Relaxed structures: Pm-3m NiAl(110) on R-3m Sb(01-15)

11 cells of NiAl(110) on 4 of Sb(01-15), with [2-21] along [2-1-10]; the film is strained by +3.3% and −3.6% in the plane and +0.8% along its normal. The learned potential PET-MAD placed the film on the substrate, for up to three pairs of terminations. DFT then relaxed up to 6 Å on each side of the interface, with the rest of the substrate held and the rest of the film rigid, and the same atoms of each slab alone.

The interface (66 Al, 66 Ni and 48 Sb atoms), relaxed in r2SCAN+rVV10:
180
Lattice="-8.6593 0 0 0 -14.6061 0 0 0 35.84" pbc="T T F"
Sb -8.657 -11.33 6.702
Sb -4.328 -11.33 6.702
Sb -6.492 -4.027 6.702
Sb -2.163 -4.027 6.702
Sb -6.493 -13.11 7.412
Sb -2.163 -13.11 7.412
Sb -8.658 -5.807 7.412
Sb -4.328 -5.807 7.412
Sb -6.499 -8.277 8.523
Sb -2.17 -8.277 8.523
Sb -4.334 -0.974 8.523
Sb -0.005 -0.974 8.523
Sb -4.333 -10.05 9.264
Sb -0.004 -10.05 9.264
Sb -6.498 -2.747 9.264
Sb -2.168 -2.747 9.264
Sb -6.501 -12.43 10.283
Sb -2.171 -12.43 10.283
Sb -4.336 -5.127 10.283
Sb -0.006 -5.127 10.283
Sb -4.335 -14.217 11.062
Sb -0.006 -14.217 11.062
Sb -6.5 -6.914 11.062
Sb -2.171 -6.914 11.062
Sb -8.649 -9.217 12.341
Sb -4.348 -9.198 12.403
Sb -6.501 -1.937 12.386
Sb -2.171 -1.907 12.426
Sb -6.499 -11.007 13.049
Sb -2.149 -10.982 13.108
Sb -4.316 -3.715 13.104
Sb -0.007 -3.719 13.081
Sb -0.045 -13.242 13.978
Sb -2.251 -5.99 14.031
Sb -4.383 -13.305 14.1
Sb -6.516 -5.979 14.104
Sb -4.372 -7.747 14.937
Sb -0.019 -7.73 14.865
Sb -6.583 -0.436 14.893
Sb -2.156 -0.373 14.949
Sb -2.036 -9.972 16.402
Sb -4.294 -11.691 16.63
Sb -6.631 -9.547 16.738
Sb -8.361 -12.02 16.755
Sb -6.012 -4.242 16.78
Sb -0.26 -2.838 16.759
Sb -1.601 -5.556 16.911
Sb -4.454 -1.6 16.86
Al -1.999 -14.197 18.864
Ni -8.306 -13.461 18.889
Al -5.939 -12.889 18.948
Ni -2.737 -9.528 18.923
Al -0.403 -8.858 18.942
Ni -6.698 -8.261 18.947
Al -4.332 -7.556 18.864
Al -8.207 -6.268 18.892
Al -3.555 -4.904 18.88
Al -2.726 -2.232 18.925
Al -6.745 -0.869 18.874
Ni -3.59 -12.243 19
Al -1.272 -11.513 18.977
Ni -7.492 -10.849 19.003
Al -5.088 -10.206 19.013
Ni -1.947 -6.903 19.024
Ni -5.885 -5.559 18.957
Ni -1.181 -4.155 19.016
Ni -5.117 -2.921 18.995
Ni -0.401 -1.564 18.975
Ni -4.398 -0.244 19.015
Al -7.476 -3.562 19.056
Ni -1.613 -12.863 20.946
Ni -3.958 -6.214 20.928
Ni -3.152 -3.573 20.923
Ni -2.345 -0.918 20.948
Ni -6.303 -14.194 20.982
Al -3.947 -13.545 21.011
Al -7.901 -12.203 20.981
Ni -5.542 -11.548 20.957
Al -3.165 -10.865 20.98
Ni -0.792 -10.2 20.953
Al -7.089 -9.539 21.005
Ni -4.719 -8.867 20.969
Al -2.375 -8.215 20.984
Ni -0.007 -7.554 20.972
Al -6.297 -6.903 20.963
Al -1.584 -5.559 20.995
Ni -7.88 -4.936 20.968
Al -5.519 -4.238 20.998
Al -0.78 -2.891 21.018
Ni -7.081 -2.188 20.973
Al -4.716 -1.577 21.002
Al -0.01 -0.217 20.952
Al -1.959 -14.192 23.005
Ni -8.245 -13.541 23.026
Al -5.898 -12.867 23.018
Ni -3.536 -12.198 23.032
Al -1.178 -11.543 23.009
Ni -7.477 -10.88 23.028
Al -5.125 -10.205 23.014
Ni -2.765 -9.547 23.023
Al -0.404 -8.883 23.016
Ni -6.71 -8.207 23.035
Al -4.337 -7.547 23.006
Ni -1.977 -6.893 23.043
Al -8.274 -6.229 23.019
Ni -5.912 -5.562 23.02
Al -3.544 -4.899 23.003
Ni -1.179 -4.235 23.033
Al -7.48 -3.568 23.011
Ni -5.119 -2.911 23.026
Al -2.752 -2.247 23.008
Ni -0.385 -1.569 23.022
Al -6.681 -0.911 23.025
Ni -4.309 -0.26 23.056
Ni -6.303 -14.192 25.062
Al -3.941 -13.528 25.053
Ni -1.579 -12.864 25.062
Al -7.877 -12.2 25.053
Ni -5.515 -11.536 25.062
Al -3.153 -10.873 25.053
Ni -0.792 -10.208 25.062
Al -7.089 -9.545 25.053
Ni -4.728 -8.881 25.062
Al -2.366 -8.217 25.053
Ni -0.005 -7.553 25.062
Al -6.302 -6.889 25.053
Ni -3.941 -6.225 25.062
Al -1.579 -5.561 25.053
Ni -7.877 -4.897 25.062
Al -5.515 -4.233 25.053
Ni -3.154 -3.569 25.062
Al -0.792 -2.906 25.053
Ni -7.09 -2.241 25.062
Al -4.728 -1.578 25.053
Ni -2.366 -0.914 25.062
Al -0.004 -0.25 25.053
Al -1.97 -14.193 27.106
Ni -8.267 -13.53 27.056
Al -5.906 -12.865 27.106
Ni -3.544 -12.202 27.056
Al -1.183 -11.537 27.106
Ni -7.48 -10.874 27.056
Al -5.119 -10.21 27.106
Ni -2.757 -9.546 27.056
Al -0.395 -8.882 27.106
Ni -6.693 -8.218 27.056
Al -4.331 -7.554 27.106
Ni -1.969 -6.891 27.056
Al -8.268 -6.226 27.106
Ni -5.905 -5.563 27.056
Al -3.544 -4.898 27.106
Ni -1.182 -4.235 27.056
Al -7.48 -3.571 27.106
Ni -5.118 -2.907 27.056
Al -2.757 -2.243 27.106
Ni -0.395 -1.579 27.056
Al -6.693 -0.915 27.106
Ni -4.331 -0.251 27.056
Ni -6.3 -14.193 29.059
Ni -1.576 -12.866 29.059
Ni -5.513 -11.538 29.059
Ni -0.789 -10.21 29.059
Ni -4.725 -8.882 29.059
Ni -0.002 -7.554 29.059
Ni -3.938 -6.226 29.059
Ni -7.874 -4.899 29.059
Ni -3.151 -3.571 29.059
Ni -7.087 -2.243 29.059
Ni -2.364 -0.915 29.059
Al -3.938 -13.528 29.184
Al -7.874 -12.2 29.184
Al -3.15 -10.872 29.184
Al -7.087 -9.544 29.184
Al -2.363 -8.216 29.184
Al -6.299 -6.888 29.184
Al -1.576 -5.561 29.184
Al -5.512 -4.233 29.184
Al -0.789 -2.905 29.184
Al -4.725 -1.577 29.184
Al -0.002 -0.249 29.184

The strained slab of Pm-3m NiAl(110) alone (66 Al and 66 Ni atoms), relaxed in r2SCAN+rVV10:
132
Lattice="-8.6593 0 0 0 -14.6061 0 0 0 24" pbc="T T F"
Al -1.974 -14.204 6.815
Al -5.91 -12.876 6.815
Al -1.187 -11.548 6.815
Al -5.123 -10.22 6.815
Al -0.399 -8.893 6.815
Al -4.335 -7.565 6.815
Al -8.271 -6.237 6.815
Al -3.548 -4.909 6.815
Al -7.484 -3.581 6.815
Al -2.761 -2.254 6.815
Al -6.697 -0.926 6.815
Ni -8.271 -13.54 7.001
Ni -3.548 -12.212 7.001
Ni -7.484 -10.884 7.001
Ni -2.761 -9.557 7.001
Ni -6.697 -8.229 7.001
Ni -1.974 -6.901 7.001
Ni -5.91 -5.573 7.001
Ni -1.187 -4.245 7.001
Ni -5.123 -2.917 7.001
Ni -0.399 -1.59 7.001
Ni -4.335 -0.262 7.001
Ni -6.303 -14.204 8.941
Al -3.941 -13.54 8.943
Ni -1.58 -12.876 8.941
Al -7.878 -12.212 8.943
Ni -5.516 -11.549 8.941
Al -3.154 -10.885 8.943
Ni -0.793 -10.221 8.941
Al -7.09 -9.557 8.943
Ni -4.729 -8.893 8.941
Al -2.367 -8.229 8.943
Ni -0.005 -7.565 8.941
Al -6.303 -6.901 8.943
Ni -3.941 -6.237 8.941
Al -1.58 -5.573 8.943
Ni -7.878 -4.909 8.941
Al -5.516 -4.245 8.943
Ni -3.154 -3.582 8.941
Al -0.793 -2.918 8.943
Ni -7.09 -2.254 8.941
Al -4.729 -1.59 8.943
Ni -2.367 -0.926 8.941
Al -0.005 -0.262 8.943
Al -1.974 -14.204 10.984
Ni -8.271 -13.54 10.978
Al -5.91 -12.876 10.984
Ni -3.548 -12.212 10.978
Al -1.186 -11.548 10.984
Ni -7.484 -10.885 10.978
Al -5.122 -10.221 10.984
Ni -2.761 -9.557 10.978
Al -0.399 -8.893 10.984
Ni -6.697 -8.229 10.978
Al -4.335 -7.565 10.984
Ni -1.974 -6.901 10.978
Al -8.271 -6.237 10.984
Ni -5.91 -5.573 10.978
Al -3.548 -4.909 10.984
Ni -1.186 -4.245 10.978
Al -7.484 -3.581 10.984
Ni -5.122 -2.918 10.978
Al -2.761 -2.254 10.984
Ni -0.399 -1.59 10.978
Al -6.697 -0.926 10.984
Ni -4.335 -0.262 10.978
Ni -6.304 -14.204 13.024
Al -3.942 -13.54 13.014
Ni -1.58 -12.876 13.024
Al -7.878 -12.212 13.014
Ni -5.516 -11.548 13.024
Al -3.154 -10.885 13.014
Ni -0.793 -10.22 13.024
Al -7.09 -9.557 13.014
Ni -4.729 -8.893 13.024
Al -2.367 -8.229 13.014
Ni -0.006 -7.565 13.024
Al -6.303 -6.901 13.014
Ni -3.942 -6.237 13.024
Al -1.58 -5.573 13.014
Ni -7.878 -4.909 13.024
Al -5.516 -4.245 13.014
Ni -3.155 -3.581 13.024
Al -0.793 -2.918 13.014
Ni -7.091 -2.253 13.024
Al -4.729 -1.59 13.014
Ni -2.368 -0.926 13.024
Al -0.006 -0.262 13.014
Ni -8.268 -13.542 15.017
Ni -3.545 -12.214 15.017
Ni -7.481 -10.886 15.017
Ni -2.758 -9.558 15.017
Ni -6.694 -8.23 15.017
Ni -1.97 -6.903 15.017
Ni -5.907 -5.575 15.017
Ni -1.183 -4.247 15.017
Ni -5.119 -2.919 15.017
Ni -0.396 -1.591 15.017
Ni -4.332 -0.263 15.017
Al -1.971 -14.205 15.068
Al -5.907 -12.877 15.068
Al -1.184 -11.549 15.068
Al -5.12 -10.222 15.068
Al -0.396 -8.894 15.068
Al -4.332 -7.566 15.068
Al -8.269 -6.238 15.068
Al -3.545 -4.91 15.068
Al -7.481 -3.583 15.068
Al -2.758 -2.255 15.068
Al -6.694 -0.927 15.068
Ni -6.301 -14.205 17.02
Ni -1.577 -12.878 17.02
Ni -5.514 -11.55 17.02
Ni -0.79 -10.222 17.02
Ni -4.726 -8.894 17.02
Ni -0.003 -7.566 17.02
Ni -3.939 -6.238 17.02
Ni -7.875 -4.911 17.02
Ni -3.152 -3.583 17.02
Ni -7.088 -2.255 17.02
Ni -2.365 -0.927 17.02
Al -3.939 -13.54 17.145
Al -7.875 -12.212 17.145
Al -3.151 -10.884 17.145
Al -7.088 -9.556 17.145
Al -2.364 -8.228 17.145
Al -6.3 -6.9 17.145
Al -1.577 -5.572 17.145
Al -5.513 -4.245 17.145
Al -0.79 -2.917 17.145
Al -4.726 -1.589 17.145
Al -0.003 -0.261 17.145
